Relaxed structures from a DFT study of Mn on W's site in free-standing monolayer 2H-WSe2

They can include metastable forms and reference structures, such as a clean host or a free molecule. Learned potentials proposed many of the starting structures, and made any amorphous part.

A slab (MnSe72W35, charge -2, net moment 3 μB), relaxed in HSE06:
108
Lattice="19.7233 0 0 -9.8616 17.0809 0 0 0 19" pbc="T T F"
Se 3.3 1.914 7.835
Se 6.581 1.895 7.843
Se 9.872 1.892 7.84
Se 13.171 1.887 7.841
Se 0.025 1.982 7.847
Se 8.225 4.739 7.84
Se 11.518 4.734 7.843
Se 14.811 4.733 7.841
Se -1.638 4.795 7.825
Se 1.657 4.786 7.83
Se 4.935 4.753 7.841
Se -3.285 7.606 7.838
Se 0.004 7.614 7.838
Se 3.289 7.606 7.834
Se 6.576 7.587 7.84
Se 9.868 7.581 7.84
Se 13.159 7.582 7.839
Se -4.931 10.441 7.838
Se -1.646 10.448 7.836
Se 1.637 10.444 7.837
Se 4.922 10.43 7.836
Se 8.212 10.422 7.841
Se 11.512 10.424 7.843
Se 9.86 13.248 7.838
Se -6.573 13.281 7.825
Se -3.293 13.289 7.843
Se -0.007 13.286 7.836
Se 3.274 13.274 7.839
Se 6.547 13.253 7.822
Se -4.941 16.13 7.829
Se -1.649 16.131 7.839
Se 1.637 16.126 7.84
Se 4.905 16.101 7.821
Se 16.496 1.873 7.872
Se -8.26 16.141 7.886
Se 8.189 16.07 7.854
W 3.33 0.036 9.5
W 8.231 2.842 9.5
W 11.52 2.834 9.5
W 14.816 2.834 9.5
W -1.596 2.935 9.5
W 1.709 2.914 9.5
W 4.939 2.853 9.5
W -3.28 5.715 9.5
W 0.003 5.725 9.5
W 3.291 5.726 9.5
W 6.582 5.692 9.5
W 9.87 5.684 9.5
W 13.165 5.684 9.5
W -4.929 8.544 9.5
W 4.929 8.541 9.5
W 8.22 8.527 9.5
W 11.515 8.525 9.5
W -1.642 8.557 9.5
W 1.647 8.555 9.5
W -6.565 11.39 9.5
W -3.288 11.388 9.5
W -0.006 11.393 9.5
W 3.28 11.38 9.5
W 6.555 11.372 9.5
W 9.86 11.363 9.5
W 8.189 14.127 9.5
W -4.941 14.235 9.5
W -1.644 14.235 9.5
W 1.634 14.227 9.5
W 4.914 14.216 9.5
W 11.509 14.16 9.5
W 6.524 17.007 9.5
Mn 9.789 16.962 9.5
W -3.293 17.068 9.5
W -0.003 17.076 9.5
W 3.286 17.065 9.5
Se 16.496 1.873 11.128
Se -8.26 16.141 11.113
Se 8.188 16.07 11.147
Se 3.3 1.914 11.164
Se 6.581 1.895 11.156
Se 9.872 1.892 11.16
Se 13.171 1.887 11.158
Se 0.025 1.982 11.152
Se 8.225 4.739 11.16
Se 11.518 4.734 11.157
Se 14.811 4.733 11.158
Se -1.637 4.795 11.175
Se 1.657 4.786 11.17
Se 4.935 4.753 11.158
Se -3.285 7.606 11.162
Se 0.004 7.614 11.162
Se 3.289 7.606 11.166
Se 6.576 7.587 11.16
Se 9.868 7.581 11.159
Se 13.159 7.582 11.16
Se -4.931 10.441 11.162
Se -1.646 10.448 11.164
Se 1.637 10.444 11.163
Se 4.922 10.43 11.164
Se 8.212 10.422 11.159
Se 11.512 10.424 11.157
Se 9.86 13.248 11.162
Se -6.573 13.281 11.175
Se -3.293 13.289 11.157
Se -0.007 13.286 11.164
Se 3.274 13.274 11.161
Se 6.547 13.253 11.178
Se -4.941 16.13 11.17
Se -1.649 16.131 11.161
Se 1.637 16.126 11.159
Se 4.905 16.101 11.179

A slab (MnSe72W35, charge +1), relaxed in HSE06:
108
Lattice="19.7233 0 0 -9.8616 17.0809 0 0 0 19" pbc="T T F"
Se 3.281 1.893 7.834
Se 6.572 1.896 7.838
Se 9.862 1.897 7.837
Se 13.151 1.896 7.838
Se 16.443 1.892 7.834
Se -1.639 4.742 7.833
Se 1.639 4.742 7.834
Se 4.93 4.741 7.838
Se 8.218 4.742 7.838
Se 11.506 4.742 7.838
Se 14.794 4.741 7.838
Se -3.288 7.587 7.838
Se 0 7.59 7.838
Se 3.288 7.587 7.839
Se 6.575 7.589 7.837
Se 9.862 7.59 7.838
Se 13.148 7.589 7.837
Se -4.933 10.437 7.839
Se -1.644 10.437 7.838
Se 1.644 10.437 7.838
Se 4.933 10.438 7.839
Se 8.219 10.438 7.838
Se 11.504 10.438 7.838
Se -6.574 13.288 7.834
Se -3.287 13.284 7.838
Se 0 13.285 7.838
Se 3.288 13.283 7.838
Se 6.574 13.288 7.834
Se 9.862 13.289 7.834
Se -4.935 16.127 7.834
Se -1.646 16.132 7.839
Se 1.646 16.132 7.839
Se 4.935 16.127 7.834
Se 0 1.821 7.908
Se -8.285 16.169 7.908
Se 8.285 16.169 7.908
Mn 0 -0.001 9.5
W 6.567 -0.001 9.5
W 9.862 0 9.5
W 13.156 -0.001 9.5
W -1.643 2.848 9.5
W 1.643 2.848 9.5
W 4.925 2.841 9.5
W 8.217 2.844 9.5
W 11.507 2.844 9.5
W 14.798 2.841 9.5
W -3.284 5.686 9.5
W 0 5.689 9.5
W 3.284 5.686 9.5
W 6.574 5.691 9.5
W 9.862 5.691 9.5
W 13.15 5.691 9.5
W -1.645 8.538 9.5
W 1.645 8.538 9.5
W 4.933 8.538 9.5
W 8.218 8.54 9.5
W 11.505 8.54 9.5
W 14.79 8.537 9.5
W -3.289 11.386 9.5
W 0 11.386 9.5
W 3.289 11.386 9.5
W 6.579 11.391 9.5
W 9.862 11.392 9.5
W 13.145 11.391 9.5
W -8.217 14.233 9.5
W -4.933 14.234 9.5
W -1.645 14.234 9.5
W 1.645 14.233 9.5
W 4.934 14.234 9.5
W 8.218 14.233 9.5
W -6.575 17.077 9.5
W 6.575 17.077 9.5
Se 0 1.821 11.092
Se -8.285 16.169 11.092
Se 8.285 16.169 11.092
Se 3.281 1.893 11.166
Se 6.572 1.896 11.162
Se 9.862 1.897 11.163
Se 13.151 1.896 11.162
Se 16.443 1.893 11.166
Se -1.639 4.742 11.166
Se 1.639 4.742 11.167
Se 4.93 4.741 11.162
Se 8.218 4.742 11.162
Se 11.506 4.742 11.162
Se 14.794 4.741 11.162
Se -3.288 7.587 11.161
Se 0 7.59 11.161
Se 3.288 7.587 11.161
Se 6.575 7.589 11.163
Se 9.862 7.59 11.162
Se 13.148 7.589 11.163
Se -4.933 10.437 11.161
Se -1.644 10.437 11.162
Se 1.644 10.437 11.162
Se 4.933 10.438 11.161
Se 8.219 10.438 11.162
Se 11.504 10.438 11.162
Se -6.573 13.288 11.166
Se -3.287 13.283 11.162
Se 0 13.284 11.162
Se 3.287 13.283 11.162
Se 6.574 13.288 11.166
Se 9.862 13.289 11.166
Se -4.935 16.127 11.166
Se -1.646 16.132 11.161
Se 1.646 16.132 11.161
Se 4.935 16.126 11.166

A slab (MnSe72W35, net moment 1 μB), relaxed in HSE06:
108
Lattice="19.7233 0 0 -9.8616 17.0809 0 0 0 19" pbc="T T F"
Se 6.57 1.894 7.842
Se 9.861 1.894 7.839
Se 13.153 1.894 7.84
Se 16.449 1.893 7.848
Se 4.928 4.744 7.84
Se 8.217 4.737 7.843
Se 11.507 4.738 7.842
Se 14.796 4.744 7.838
Se -1.643 4.787 7.822
Se 1.644 4.787 7.823
Se -3.289 7.603 7.84
Se 0 7.613 7.839
Se 3.29 7.602 7.84
Se 6.572 7.583 7.84
Se 9.862 7.579 7.839
Se 13.152 7.583 7.839
Se -4.932 10.438 7.838
Se -1.644 10.447 7.84
Se 1.644 10.447 7.839
Se 4.933 10.437 7.838
Se 8.212 10.416 7.842
Se 11.513 10.417 7.842
Se 9.863 13.226 7.817
Se -6.577 13.279 7.83
Se -3.291 13.284 7.844
Se 0 13.288 7.839
Se 3.291 13.284 7.843
Se 6.578 13.278 7.827
Se -4.93 16.119 7.824
Se -1.647 16.132 7.843
Se 1.646 16.131 7.842
Se 4.931 16.119 7.822
Se 0.001 1.942 7.872
Se 3.275 1.893 7.851
Se -8.277 16.138 7.91
Se 8.28 16.138 7.909
W 9.862 0 9.502
Mn 0.002 0.111 9.498
W 4.927 2.847 9.502
W 8.218 2.839 9.503
W 11.506 2.839 9.502
W 14.797 2.847 9.499
W -1.653 2.92 9.499
W 1.653 2.921 9.5
W -3.287 5.705 9.501
W 0 5.717 9.501
W 3.287 5.705 9.502
W 6.571 5.688 9.503
W 9.862 5.685 9.503
W 13.153 5.688 9.502
W -4.933 8.542 9.502
W 4.934 8.542 9.502
W 8.217 8.522 9.502
W 11.508 8.522 9.502
W -1.645 8.552 9.502
W 1.646 8.552 9.502
W -6.569 11.385 9.502
W -3.29 11.385 9.503
W 0 11.394 9.502
W 3.291 11.385 9.501
W 6.57 11.385 9.501
W 9.862 11.358 9.501
W 8.249 14.145 9.499
W 11.475 14.145 9.5
W -4.939 14.237 9.502
W -1.643 14.233 9.503
W 1.644 14.233 9.501
W 4.94 14.237 9.5
W -6.544 17.057 9.501
W -3.299 17.075 9.503
W 3.299 17.075 9.5
W 6.546 17.057 9.498
Se 0 1.941 11.126
Se 16.45 1.892 11.15
Se -8.279 16.139 11.089
Se 8.28 16.139 11.087
Se 3.273 1.892 11.152
Se 6.569 1.894 11.163
Se 9.863 1.894 11.165
Se 13.155 1.894 11.16
Se 4.927 4.743 11.165
Se 8.217 4.737 11.163
Se 11.508 4.737 11.162
Se 14.797 4.743 11.163
Se -1.643 4.785 11.178
Se 1.643 4.786 11.179
Se -3.289 7.602 11.164
Se 0 7.612 11.164
Se 3.29 7.602 11.164
Se 6.572 7.584 11.165
Se 9.862 7.579 11.166
Se 13.152 7.583 11.165
Se -4.932 10.438 11.166
Se -1.644 10.446 11.165
Se 1.645 10.447 11.165
Se 4.933 10.438 11.165
Se 8.212 10.418 11.161
Se 11.512 10.418 11.162
Se 9.862 13.227 11.183
Se -6.579 13.28 11.173
Se -3.291 13.284 11.161
Se 0.001 13.289 11.166
Se 3.292 13.285 11.159
Se 6.579 13.28 11.172
Se -4.932 16.119 11.179
Se -1.646 16.132 11.162
Se 1.648 16.132 11.16
Se 4.933 16.119 11.176

A slab (MnSe72W35, charge +1), relaxed in rev-vdW-DF2:
108
Lattice="19.8263 0 0 -9.9132 17.1701 0 0 0 19" pbc="T T F"
Se 3.304 1.907 7.812
Se 6.609 1.908 7.817
Se 9.914 1.909 7.817
Se 13.219 1.908 7.819
Se 16.524 1.907 7.814
Se -1.647 4.766 7.814
Se 1.646 4.766 7.813
Se 4.957 4.769 7.817
Se 8.261 4.77 7.817
Se 11.565 4.769 7.818
Se 14.869 4.768 7.819
Se -3.306 7.627 7.819
Se -0.001 7.63 7.819
Se 3.305 7.627 7.819
Se 6.61 7.631 7.817
Se 9.913 7.631 7.818
Se 13.216 7.631 7.817
Se -4.96 10.494 7.819
Se -1.653 10.492 7.818
Se 1.654 10.492 7.819
Se 4.96 10.494 7.82
Se 8.262 10.494 7.818
Se 11.564 10.493 7.818
Se -6.608 13.36 7.813
Se -3.304 13.355 7.819
Se 0.001 13.356 7.819
Se 3.306 13.355 7.82
Se 6.61 13.362 7.814
Se 9.914 13.357 7.813
Se -4.961 16.213 7.812
Se -1.654 16.218 7.819
Se 1.656 16.219 7.82
Se 4.963 16.214 7.815
Se 0.001 1.833 7.888
Se -8.324 16.253 7.886
Se 8.328 16.255 7.89
Mn 0.002 0 9.5
W 3.31 0.005 9.499
W 6.602 0.002 9.499
W 9.914 0.004 9.5
W 13.226 0.002 9.501
W 16.52 0.005 9.502
W 1.659 2.862 9.5
W 4.954 2.86 9.499
W 8.261 2.862 9.5
W 11.566 2.862 9.501
W 14.873 2.86 9.501
W 18.169 2.862 9.5
W 0 5.718 9.5
W 3.302 5.715 9.499
W 6.609 5.723 9.499
W 9.913 5.724 9.5
W 13.218 5.723 9.5
W 16.524 5.715 9.5
W -1.653 8.583 9.5
W 1.653 8.582 9.5
W 4.959 8.584 9.5
W 8.261 8.586 9.5
W 11.565 8.585 9.5
W 14.866 8.584 9.5
W -3.307 11.447 9.5
W 0 11.447 9.5
W 3.307 11.447 9.501
W 6.615 11.453 9.501
W 9.912 11.451 9.5
W 13.212 11.453 9.5
W -4.961 14.311 9.499
W -1.653 14.31 9.5
W 1.654 14.31 9.501
W 4.962 14.312 9.501
W 8.265 14.303 9.501
W 11.564 14.302 9.5
Se 0.001 1.833 11.112
Se -8.322 16.253 11.113
Se 8.329 16.255 11.112
Se 3.304 1.907 11.186
Se 6.608 1.908 11.181
Se 9.913 1.909 11.183
Se 13.218 1.908 11.183
Se 16.524 1.907 11.188
Se -1.647 4.766 11.187
Se 1.647 4.766 11.186
Se 4.957 4.768 11.182
Se 8.261 4.77 11.182
Se 11.565 4.77 11.183
Se 14.869 4.769 11.183
Se -3.306 7.628 11.181
Se -0.001 7.63 11.181
Se 3.305 7.627 11.18
Se 6.61 7.63 11.183
Se 9.913 7.631 11.182
Se 13.216 7.631 11.183
Se -4.96 10.494 11.18
Se -1.654 10.492 11.181
Se 1.653 10.492 11.181
Se 4.96 10.494 11.181
Se 8.262 10.493 11.183
Se 11.564 10.494 11.182
Se -6.608 13.361 11.186
Se -3.305 13.355 11.181
Se 0 13.355 11.182
Se 3.306 13.355 11.182
Se 6.61 13.362 11.187
Se 9.914 13.357 11.188
Se -4.961 16.213 11.187
Se -1.654 16.219 11.181
Se 1.655 16.219 11.181
Se 4.964 16.214 11.188

A slab (MnSe72W35, net moment 1 μB), relaxed in r2SCAN+rVV10:
108
Lattice="19.7951 0 0 -9.8975 17.143 0 0 0 19" pbc="T T F"
Se 3.281 1.903 7.845
Se 6.595 1.903 7.836
Se 9.898 1.905 7.835
Se 13.2 1.903 7.836
Se 16.514 1.903 7.845
Se -1.652 4.79 7.829
Se 1.652 4.789 7.829
Se 4.946 4.76 7.836
Se 8.247 4.759 7.836
Se 11.548 4.759 7.836
Se 14.849 4.76 7.836
Se -3.3 7.627 7.834
Se 0 7.631 7.835
Se 3.3 7.627 7.834
Se 6.598 7.615 7.834
Se 9.898 7.614 7.836
Se 13.197 7.615 7.835
Se -4.947 10.473 7.834
Se -1.649 10.48 7.834
Se 1.649 10.48 7.834
Se 4.947 10.474 7.834
Se 8.247 10.47 7.835
Se 11.549 10.47 7.835
Se -6.584 13.32 7.824
Se -3.295 13.331 7.836
Se 0 13.335 7.834
Se 3.295 13.331 7.835
Se 6.584 13.32 7.824
Se 9.898 13.327 7.84
Se -4.938 16.18 7.826
Se -1.648 16.191 7.835
Se 1.648 16.191 7.835
Se 4.938 16.18 7.826
Se 0 1.934 7.856
Se -8.256 16.182 7.863
Se 8.256 16.182 7.863
W 9.898 0.001 9.5
W -1.648 2.903 9.502
W 1.648 2.903 9.503
W 4.945 2.854 9.501
W 8.247 2.854 9.501
W 11.549 2.854 9.501
W 14.851 2.854 9.501
W -3.301 5.728 9.501
W 0 5.729 9.501
W 3.301 5.728 9.501
W 6.597 5.712 9.5
W 9.898 5.71 9.5
W 13.198 5.712 9.501
W -4.95 8.572 9.5
W -1.651 8.579 9.501
W 1.651 8.579 9.5
W 4.95 8.572 9.5
W 8.247 8.567 9.5
W 11.549 8.566 9.5
W -6.595 11.423 9.5
W -3.297 11.427 9.5
W 0 11.432 9.5
W 3.298 11.427 9.5
W 6.595 11.423 9.5
W 9.898 11.418 9.5
W -8.219 14.254 9.5
W -4.946 14.28 9.5
W -1.647 14.286 9.5
W 1.647 14.286 9.5
W 4.946 14.28 9.5
W 8.219 14.254 9.499
Mn 9.898 16.969 9.498
W -6.569 17.126 9.501
W -3.3 17.14 9.5
W 3.3 17.14 9.5
W 6.569 17.126 9.501
Se -8.257 16.183 11.136
Se 8.257 16.183 11.135
Se 0.001 1.939 11.151
Se 3.282 1.902 11.158
Se 6.595 1.903 11.166
Se 9.898 1.904 11.166
Se 13.2 1.903 11.166
Se 16.513 1.902 11.157
Se -1.653 4.79 11.173
Se 1.653 4.791 11.173
Se 4.947 4.761 11.165
Se 8.247 4.759 11.165
Se 11.548 4.759 11.165
Se 14.849 4.761 11.165
Se -3.301 7.627 11.167
Se 0 7.631 11.166
Se 3.301 7.627 11.167
Se 6.598 7.616 11.166
Se 9.898 7.615 11.165
Se 13.197 7.616 11.166
Se -4.947 10.474 11.166
Se -1.649 10.48 11.167
Se 1.649 10.48 11.167
Se 4.947 10.474 11.166
Se 8.247 10.47 11.165
Se 11.548 10.47 11.165
Se -6.584 13.32 11.176
Se -3.295 13.331 11.165
Se 0 13.335 11.167
Se 3.295 13.331 11.165
Se 6.585 13.32 11.175
Se 9.898 13.327 11.159
Se -4.938 16.179 11.175
Se -1.648 16.191 11.165
Se 1.648 16.191 11.165
Se 4.938 16.179 11.175

A slab (MnSe72W35, net moment 1 μB), relaxed in rev-vdW-DF2:
108
Lattice="19.8263 0 0 -9.9132 17.1701 0 0 0 19" pbc="T T F"
Se 3.289 1.907 7.82
Se 6.599 1.905 7.824
Se 9.913 1.905 7.82
Se 13.227 1.905 7.824
Se 16.537 1.906 7.82
Se -1.648 4.787 7.814
Se 1.648 4.788 7.814
Se 4.951 4.768 7.821
Se 8.259 4.763 7.822
Se 11.568 4.764 7.822
Se 14.875 4.768 7.82
Se -3.304 7.637 7.821
Se 0 7.643 7.821
Se 3.304 7.637 7.821
Se 6.606 7.625 7.82
Se 9.913 7.622 7.82
Se 13.221 7.625 7.82
Se -4.96 10.495 7.82
Se -1.654 10.5 7.821
Se 1.653 10.5 7.821
Se 4.96 10.495 7.82
Se 8.256 10.479 7.821
Se 11.57 10.479 7.821
Se 9.913 13.313 7.801
Se -6.615 13.357 7.805
Se -3.312 13.359 7.825
Se 0 13.361 7.82
Se 3.312 13.359 7.825
Se 6.615 13.357 7.804
Se -4.983 16.214 7.815
Se -1.661 16.219 7.824
Se 1.661 16.22 7.824
Se 4.983 16.214 7.815
Se 0 1.893 7.865
Se -8.366 16.246 7.908
Se 8.366 16.246 7.907
W 3.293 0.003 9.501
W 9.913 0.001 9.502
W 16.533 0.003 9.501
Mn 0 0.128 9.501
W -1.648 2.889 9.502
W 1.648 2.89 9.502
W 4.944 2.862 9.502
W 8.259 2.856 9.502
W 11.568 2.856 9.502
W 14.883 2.862 9.502
W -3.302 5.728 9.502
W 0 5.736 9.503
W 3.302 5.728 9.503
W 6.604 5.718 9.502
W 9.913 5.717 9.502
W 13.222 5.718 9.502
W -4.958 8.586 9.502
W -1.653 8.593 9.503
W 1.653 8.593 9.503
W 4.958 8.586 9.502
W 8.259 8.573 9.501
W 11.568 8.573 9.501
W -3.309 11.448 9.502
W 3.309 11.448 9.502
W 9.913 11.426 9.5
W -6.609 11.454 9.501
W 0 11.454 9.502
W 6.609 11.454 9.501
W 8.283 14.239 9.5
W 11.543 14.239 9.5
W -4.976 14.312 9.501
W -1.655 14.311 9.502
W 1.655 14.311 9.502
W 4.976 14.312 9.501
W -3.325 17.166 9.502
W 3.325 17.167 9.502
Se 0 1.892 11.138
Se -8.366 16.245 11.092
Se 8.366 16.245 11.093
Se 3.289 1.906 11.184
Se 6.599 1.905 11.18
Se 9.913 1.905 11.184
Se 13.227 1.905 11.18
Se 16.537 1.906 11.184
Se -1.648 4.787 11.191
Se 1.649 4.787 11.191
Se 4.952 4.768 11.184
Se 8.259 4.764 11.182
Se 11.568 4.764 11.182
Se 14.875 4.768 11.184
Se -3.305 7.637 11.183
Se 0 7.643 11.184
Se 3.305 7.637 11.183
Se 6.606 7.625 11.183
Se 9.913 7.623 11.183
Se 13.22 7.625 11.183
Se -4.961 10.496 11.182
Se -1.654 10.501 11.183
Se 1.654 10.501 11.183
Se 4.961 10.495 11.182
Se 8.256 10.479 11.18
Se 11.57 10.48 11.18
Se 9.913 13.313 11.199
Se -6.616 13.357 11.196
Se -3.313 13.359 11.178
Se 0 13.361 11.184
Se 3.313 13.359 11.178
Se 6.615 13.357 11.196
Se -4.983 16.214 11.187
Se -1.661 16.219 11.18
Se 1.661 16.219 11.18
Se 4.983 16.214 11.187

A slab (MnSe72W35, charge -1, net moment 2 μB), relaxed in rev-vdW-DF2:
108
Lattice="19.8263 0 0 -9.9132 17.1701 0 0 0 19" pbc="T T F"
Se 3.283 1.895 7.829
Se 6.598 1.901 7.823
Se 9.908 1.904 7.82
Se 13.212 1.905 7.823
Se 16.504 1.922 7.808
Se -1.651 4.779 7.807
Se 1.642 4.779 7.81
Se 4.946 4.764 7.823
Se 8.254 4.765 7.822
Se 11.562 4.767 7.821
Se 14.867 4.775 7.821
Se -3.304 7.632 7.82
Se -0.001 7.637 7.822
Se 3.302 7.633 7.822
Se 6.603 7.628 7.82
Se 9.91 7.629 7.821
Se 13.217 7.631 7.82
Se -4.955 10.492 7.82
Se -1.649 10.494 7.82
Se 1.655 10.497 7.819
Se 4.961 10.499 7.821
Se 8.256 10.489 7.823
Se 11.569 10.487 7.821
Se 9.916 13.332 7.808
Se -6.599 13.35 7.807
Se -3.3 13.35 7.822
Se 0.005 13.355 7.819
Se 3.314 13.36 7.826
Se 6.617 13.369 7.804
Se -4.953 16.202 7.81
Se -1.651 16.213 7.822
Se 1.659 16.217 7.82
Se 4.974 16.216 7.804
Se -0.014 1.877 7.878
Se -8.293 16.217 7.877
Se 8.38 16.285 7.935
W 16.485 0.039 9.5
Mn 0.121 0.067 9.501
W 1.641 2.894 9.501
W 4.944 2.854 9.501
W 8.254 2.855 9.501
W 11.557 2.859 9.5
W 14.863 2.867 9.5
W 18.113 2.896 9.501
W -3.297 5.727 9.501
W -0.003 5.727 9.501
W 3.293 5.724 9.502
W 6.6 5.72 9.501
W 9.909 5.721 9.5
W 13.213 5.725 9.5
W -4.956 8.585 9.5
W -1.654 8.589 9.501
W 1.652 8.591 9.501
W 4.955 8.588 9.501
W 8.255 8.579 9.5
W 11.565 8.58 9.5
W -3.302 11.443 9.501
W 0.004 11.449 9.501
W 3.307 11.447 9.5
W 9.914 11.438 9.5
W -6.602 11.451 9.501
W 6.606 11.464 9.5
W 11.566 14.237 9.501
W -4.954 14.304 9.501
W -1.647 14.305 9.501
W 1.654 14.31 9.5
W 4.975 14.319 9.5
W 8.275 14.256 9.5
W -6.586 17.144 9.501
W -3.309 17.16 9.501
W 0.002 17.168 9.5
W 3.318 17.159 9.5
Se -0.015 1.876 11.123
Se -8.293 16.217 11.125
Se 8.38 16.284 11.065
Se 3.283 1.895 11.174
Se 6.599 1.901 11.179
Se 9.908 1.904 11.181
Se 13.212 1.905 11.177
Se 16.503 1.921 11.193
Se -1.651 4.779 11.195
Se 1.642 4.779 11.193
Se 4.946 4.764 11.179
Se 8.254 4.765 11.179
Se 11.562 4.767 11.18
Se 14.866 4.775 11.179
Se -3.304 7.632 11.182
Se -0.001 7.637 11.18
Se 3.302 7.634 11.18
Se 6.603 7.628 11.181
Se 9.91 7.629 11.18
Se 13.217 7.631 11.181
Se -4.955 10.492 11.181
Se -1.649 10.495 11.182
Se 1.655 10.497 11.183
Se 4.961 10.499 11.18
Se 8.256 10.489 11.177
Se 11.568 10.487 11.18
Se 9.915 13.332 11.193
Se -6.599 13.35 11.195
Se -3.299 13.35 11.18
Se 0.005 13.355 11.182
Se 3.314 13.36 11.174
Se 6.617 13.369 11.196
Se -4.953 16.202 11.192
Se -1.651 16.213 11.18
Se 1.66 16.217 11.18
Se 4.974 16.216 11.196

A slab (MnSe72W35, charge -2, net moment 3 μB), relaxed in r2SCAN+rVV10:
108
Lattice="19.7951 0 0 -9.8975 17.143 0 0 0 19" pbc="T T F"
Se 3.301 1.919 7.842
Se 6.601 1.902 7.842
Se 9.898 1.903 7.841
Se 13.194 1.903 7.845
Se 16.492 1.922 7.844
Se -1.645 4.755 7.843
Se 1.644 4.754 7.842
Se 4.946 4.765 7.844
Se 8.247 4.762 7.84
Se 11.549 4.762 7.842
Se 14.848 4.766 7.847
Se -3.294 7.617 7.839
Se 0.001 7.613 7.846
Se 3.294 7.618 7.837
Se 6.596 7.621 7.837
Se 9.898 7.622 7.839
Se 13.2 7.621 7.838
Se -4.938 10.471 7.835
Se -1.644 10.472 7.836
Se 1.646 10.473 7.836
Se 4.94 10.472 7.836
Se 8.245 10.481 7.833
Se 11.551 10.481 7.833
Se -6.567 13.318 7.811
Se -3.286 13.328 7.836
Se 0.001 13.329 7.837
Se 3.288 13.33 7.838
Se 6.567 13.319 7.814
Se 9.896 13.354 7.838
Se -8.216 16.186 7.846
Se -4.926 16.181 7.817
Se -1.643 16.187 7.837
Se 1.645 16.188 7.838
Se 4.928 16.183 7.821
Se 8.214 16.189 7.847
Se -0.002 1.828 7.934
Mn 9.896 16.862 9.447
W 3.377 0.023 9.498
W 16.419 0.027 9.502
W 1.688 2.88 9.527
W 4.952 2.857 9.506
W 8.251 2.856 9.504
W 11.544 2.857 9.505
W 14.842 2.859 9.509
W 18.105 2.883 9.529
W -3.288 5.724 9.508
W 0 5.711 9.513
W 3.288 5.723 9.505
W 6.6 5.72 9.503
W 9.897 5.716 9.503
W 13.195 5.72 9.505
W -4.944 8.572 9.502
W -1.649 8.575 9.505
W 1.651 8.575 9.504
W 4.945 8.571 9.501
W 8.246 8.577 9.499
W 11.55 8.578 9.499
W -6.585 11.43 9.495
W -3.29 11.425 9.5
W 0.001 11.426 9.503
W 3.292 11.425 9.501
W 6.587 11.43 9.496
W 9.898 11.437 9.49
W -8.185 14.266 9.481
W -4.938 14.278 9.496
W -1.642 14.283 9.502
W 1.643 14.283 9.503
W 4.939 14.28 9.498
W 8.186 14.269 9.483
W -3.293 17.127 9.501
W 0 17.139 9.504
W 3.293 17.129 9.504
Se 9.898 13.364 11.128
Se -8.24 16.201 11.111
Se 8.241 16.203 11.113
Se -0.001 1.908 11.17
Se 3.312 1.907 11.177
Se 6.603 1.899 11.165
Se 9.897 1.903 11.168
Se 13.191 1.9 11.168
Se 16.482 1.909 11.181
Se -1.65 4.771 11.189
Se 1.651 4.769 11.186
Se 4.948 4.766 11.165
Se 8.247 4.763 11.166
Se 11.546 4.764 11.167
Se 14.846 4.769 11.168
Se -3.297 7.623 11.17
Se 0.001 7.621 11.168
Se 3.298 7.621 11.169
Se 6.599 7.624 11.164
Se 9.898 7.626 11.161
Se 13.197 7.626 11.166
Se -4.944 10.476 11.163
Se -1.647 10.476 11.169
Se 1.648 10.475 11.169
Se 4.945 10.476 11.163
Se 8.25 10.488 11.157
Se 11.546 10.488 11.157
Se -6.579 13.328 11.171
Se -3.292 13.33 11.162
Se 0 13.329 11.169
Se 3.293 13.33 11.164
Se 6.581 13.329 11.172
Se -4.932 16.176 11.178
Se -1.646 16.186 11.168
Se 1.646 16.186 11.17
Se 4.933 16.178 11.181
